Relaxed crystal structures

Mo2GaC (P63/mmc), relaxed in LDA:
{"group": "P6_3/mmc", "cell": {"a": 3.019, "c": 12.937}, "sites": [["Mo", "4f", "1/3", "2/3", 0.5894], ["Ga", "2c", "1/3", "2/3", 0.25], ["C", "2a", 0, 0, 0]]}
